Relaxed structures: GaAs0.9375P0.0625/Al0.8125Ga0.1875As on GaAs(001)

Each layer is strained to the substrate's lattice, and an alloy is one quasirandom cell.

A superlattice of the two layers (Al19As47Ga29P), relaxed in r2SCAN:
96
Lattice="7.9917 0 0 0 7.9917 0 0 0 33.8988" pbc="T T T"
Ga 3.997 -0.001 0.691
Ga 7.99 0.002 0.689
Ga 3.997 3.996 0.69
Ga 7.99 3.995 0.691
As 1.996 0.001 2.102
As 5.995 0.002 2.104
As 1.996 3.995 2.102
As 5.995 3.994 2.104
Ga 1.994 1.998 3.518
Ga 5.998 1.998 3.52
Ga 1.996 5.994 3.512
Ga 5.995 5.994 3.512
As 0 1.998 4.944
As 3.995 1.998 4.923
As 0 5.994 4.925
As 3.996 5.994 4.92
Ga 3.996 -0.001 6.331
Ga 0 4.007 6.349
Ga 3.996 3.997 6.331
Ga 0 7.981 6.349
As 2.007 4.006 7.751
As 5.985 4.005 7.751
As 2.007 7.982 7.751
As 5.985 7.982 7.751
Ga 2.001 1.998 9.143
Ga 5.991 1.998 9.143
Ga 2.045 5.994 9.182
Ga 5.947 5.994 9.182
As 0 1.998 10.549
As 0 5.994 10.547
P 3.996 5.994 10.549
As 3.996 1.998 10.551
Ga 3.996 4.043 11.916
Ga 3.996 7.945 11.916
Ga 0 3.999 11.955
Ga 0 7.989 11.957
As 2.008 4.005 13.348
As 5.984 4.005 13.347
As 2.009 7.983 13.349
As 5.983 7.982 13.349
Ga 2.01 1.999 14.753
Ga 5.981 1.999 14.751
Ga 1.999 5.992 14.77
Ga 5.993 5.992 14.77
As 3.997 1.995 16.183
As 7.99 1.998 16.161
As 0 5.995 16.183
As 3.996 5.996 16.185
Al 0 0.004 17.586
Al 0.001 3.993 17.581
Ga 3.997 3.997 17.594
Al 3.996 7.991 17.599
As 1.996 0.002 19.007
As 5.996 0.005 19.006
As 1.992 3.993 19.006
As 6 3.991 19.006
Al 1.998 1.999 20.424
Al 5.993 1.999 20.428
Al 1.996 5.992 20.416
Ga 5.994 5.992 20.422
As 0 1.998 21.841
As 3.995 1.994 21.838
As 0.004 5.994 21.841
As 3.992 5.998 21.836
Al 3.998 0 23.259
Al 7.991 0 23.257
Ga 3.997 3.997 23.253
Al 7.99 3.996 23.253
As 5.994 0 24.675
As 1.995 3.996 24.673
As 5.996 3.996 24.674
As 1.999 7.99 24.674
Al 1.999 1.999 26.09
Al 5.992 1.999 26.09
Al 1.999 5.992 26.089
Al 5.993 5.992 26.09
As 3.996 1.994 27.507
As 7.991 1.999 27.505
As 0 5.993 27.504
As 3.996 5.997 27.505
Al 0.001 3.997 28.92
Ga 3.997 3.997 28.925
Al 0 7.991 28.922
Al 3.996 7.989 28.928
As 1.997 0.001 30.34
As 5.995 0.003 30.34
As 1.995 3.995 30.342
As 5.998 3.992 30.342
Al 2 1.997 31.759
Al 5.991 1.996 31.763
Al 1.996 5.994 31.751
Ga 5.994 5.993 31.758
As 0 1.999 33.168
As 3.995 1.998 33.171
As 0.002 5.993 33.171
As 3.992 5.994 33.171
